Relaxed crystal structures

Pd5Sn (Cmmm), relaxed in r2SCAN:
{"group": "Cmmm", "cell": {"a": 4.06, "b": 11.434, "c": 4.039}, "sites": [["Sn", "2a", 0, 0, 0], ["Pd", "2c", 0.5, 0, 0.5], ["Pd", "4i", 0, 0.3337, 0], ["Pd", "4j", 0, 0.1663, 0.5]]}

Pd5Sb (Cmmm), relaxed in r2SCAN:
{"group": "Cmmm", "cell": {"a": 4.121, "b": 11.368, "c": 4.031}, "sites": [["Sb", "2a", 0, 0, 0], ["Pd", "2c", 0.5, 0, 0.5], ["Pd", "4i", 0, 0.3338, 0], ["Pd", "4j", 0, 0.1652, 0.5]]}

Pd5Pb (P-3m1), relaxed in r2SCAN:
{"group": "P-3m1", "cell": {"a": 5.682, "c": 6.954}, "sites": [["Pd", "1a", 0, 0, 0], ["Pd", "3e", 0.5, 0, 0], ["Pb", "2d", "1/3", "2/3", 0.3308], ["Pd", "6i", 0.8346, 0.1654, 0.3302]]}

Pd5Pb (C2/m), relaxed in r2SCAN:
{"group": "C2/m", "cell": {"a": 4.926, "b": 8.475, "c": 9.559, "beta": 101.93}, "sites": [["Pb", "4i", 0.8518, 0, 0.1434], ["Pd", "8j", 0.8525, 0.3347, 0.1272], ["Pd", "4i", 0.6125, 0, 0.3803], ["Pd", "8j", 0.6205, 0.3312, 0.3797]]}

Pd5Bi (P-3m1), relaxed in r2SCAN:
{"group": "P-3m1", "cell": {"a": 5.697, "c": 6.996}, "sites": [["Pd", "1a", 0, 0, 0], ["Pd", "3e", 0.5, 0, 0], ["Bi", "2d", "1/3", "2/3", 0.3333], ["Pd", "6i", 0.8352, 0.1648, 0.3281]]}

Pd5Tl (C2/m), relaxed in r2SCAN:
{"group": "C2/m", "cell": {"a": 4.888, "b": 8.456, "c": 9.492, "beta": 101.51}, "sites": [["Tl", "4i", 0.8555, 0, 0.1379], ["Pd", "8j", 0.8573, 0.3345, 0.1269], ["Pd", "4i", 0.6154, 0, 0.3795], ["Pd", "8j", 0.622, 0.331, 0.3787]]}

Pd5Pb (P-3m1), relaxed in r2SCAN:
{"group": "P-3m1", "cell": {"a": 5.691, "c": 13.873}, "sites": [["Pb", "2d", "1/3", "2/3", 0.4145], ["Pd", "6i", 0.8336, 0.1664, 0.4148], ["Pb", "2c", 0, 0, 0.2426], ["Pd", "6i", 0.5011, 0.4989, 0.2454], ["Pd", "2d", "2/3", "1/3", 0.0823], ["Pd", "6i", 0.1685, 0.8315, 0.0797]]}

Pd5Pb (R-3m), relaxed in r2SCAN:
{"group": "R-3m", "cell": {"a": 5.696, "c": 41.495}, "sites": [["Pb", "6c", 0, 0, 0.1953], ["Pd", "18h", 0.169, 0.831, 0.1383], ["Pb", "6c", 0, 0, 0.081], ["Pd", "18h", 0.4989, 0.5011, 0.0818], ["Pd", "6c", 0, 0, 0.3608], ["Pd", "18h", 0.8314, 0.1686, 0.0266]]}

Pd5Hg (C2/m), relaxed in LDA:
{"group": "C2/m", "cell": {"a": 4.77, "b": 8.264, "c": 9.203, "beta": 100.28}, "sites": [["Hg", "4i", 0.8679, 0, 0.1303], ["Pd", "8j", 0.8713, 0.333, 0.1276], ["Pd", "4i", 0.6212, 0, 0.3784], ["Pd", "8j", 0.6259, 0.332, 0.3781]]}

Pd5Cd (C2/m), relaxed in LDA:
{"group": "C2/m", "cell": {"a": 4.76, "b": 8.234, "c": 9.141, "beta": 100.13}, "sites": [["Cd", "4i", 0.8697, 0, 0.1295], ["Pd", "8j", 0.8724, 0.3333, 0.1263], ["Pd", "4i", 0.6218, 0, 0.3768], ["Pd", "8j", 0.6259, 0.3323, 0.3767]]}

Pd5Hg (Cm), relaxed in LDA:
{"group": "Cm", "cell": {"a": 4.773, "b": 8.276, "c": 13.554, "beta": 90.4}, "sites": [["Hg", "2a", 0.824, 0, 0.0868], ["Pd", "4b", 0.8276, 0.333, 0.0848], ["Pd", "2a", 0.4949, 0, 0.2524], ["Pd", "4b", 0.4959, 0.33, 0.2522], ["Hg", "2a", 0.1644, 0, 0.4182], ["Pd", "4b", 0.1653, 0.3335, 0.4189], ["Pd", "2a", 0.8331, 0, 0.5848], ["Pd", "4b", 0.8362, 0.3322, 0.5848], ["Pd", "2a", 0.5077, 0, 0.747], ["Pd", "4b", 0.5029, 0.3322, 0.7473], ["Hg", "2a", 0.1773, 0, 0.9128], ["Pd", "4b", 0.1731, 0.3331, 0.9143]]}

Pd5Hg (Cm), relaxed in r2SCAN:
{"group": "Cm", "cell": {"a": 4.883, "b": 8.454, "c": 18.382, "beta": 94.83}, "sites": [["Hg", "2a", 0.198, 0, 0.0652], ["Pd", "4b", 0.1918, 0.333, 0.0631], ["Pd", "2a", 0.571, 0, 0.1898], ["Pd", "4b", 0.5618, 0.3324, 0.1895], ["Pd", "2a", 0.9362, 0, 0.3172], ["Hg", "4b", 0.9355, 0.3335, 0.317], ["Pd", "2a", 0.3065, 0, 0.4445], ["Pd", "4b", 0.309, 0.3341, 0.4444], ["Pd", "2a", 0.6797, 0, 0.5662], ["Pd", "4b", 0.6799, 0.3333, 0.5665], ["Pd", "2a", 0.0508, 0, 0.6876], ["Pd", "4b", 0.0526, 0.3337, 0.6875], ["Pd", "2a", 0.4203, 0, 0.8088], ["Pd", "4b", 0.4258, 0.3318, 0.8091], ["Hg", "2a", 0.793, 0, 0.9334], ["Pd", "4b", 0.7983, 0.3332, 0.9349]]}

Pd5Hg (C2/m), relaxed in LDA:
{"group": "C2/m", "cell": {"a": 4.763, "b": 8.267, "c": 13.609, "beta": 90.99}, "sites": [["Hg", "2a", 0, 0, 0], ["Pd", "4g", 0, 0.3325, 0], ["Hg", "4i", 0.6485, 0, 0.1731], ["Pd", "8j", 0.6535, 0.333, 0.1712], ["Pd", "4i", 0.3225, 0, 0.3382], ["Pd", "8j", 0.3281, 0.3319, 0.338], ["Pd", "2c", 0, 0, 0.5], ["Pd", "4h", 0, 0.334, 0.5]]}

Pd5Cd (C2/m), relaxed in r2SCAN:
{"group": "C2/m", "cell": {"a": 4.846, "b": 8.377, "c": 9.344, "beta": 99.69}, "sites": [["Cd", "4i", 0.2194, 0, 0.1311], ["Pd", "8j", 0.2129, 0.3339, 0.1248], ["Pd", "4i", 0.6316, 0, 0.3782], ["Pd", "8j", 0.6218, 0.3313, 0.3752]]}

Pd5Cd (C2/m), relaxed in r2SCAN:
{"group": "C2/m", "cell": {"a": 4.856, "b": 8.409, "c": 4.851, "beta": 109.63}, "sites": [["Pd", "2a", 0, 0, 0], ["Pd", "4g", 0, 0.3307, 0], ["Pd", "4h", 0, 0.1659, 0.5], ["Cd", "2d", 0, 0.5, 0.5]]}

Pd5Cd (Cmmm), relaxed in r2SCAN:
{"group": "Cmmm", "cell": {"a": 3.891, "b": 12.006, "c": 3.988}, "sites": [["Cd", "2a", 0, 0, 0], ["Pd", "2c", 0.5, 0, 0.5], ["Pd", "4i", 0, 0.3317, 0], ["Pd", "4j", 0, 0.1684, 0.5]]}
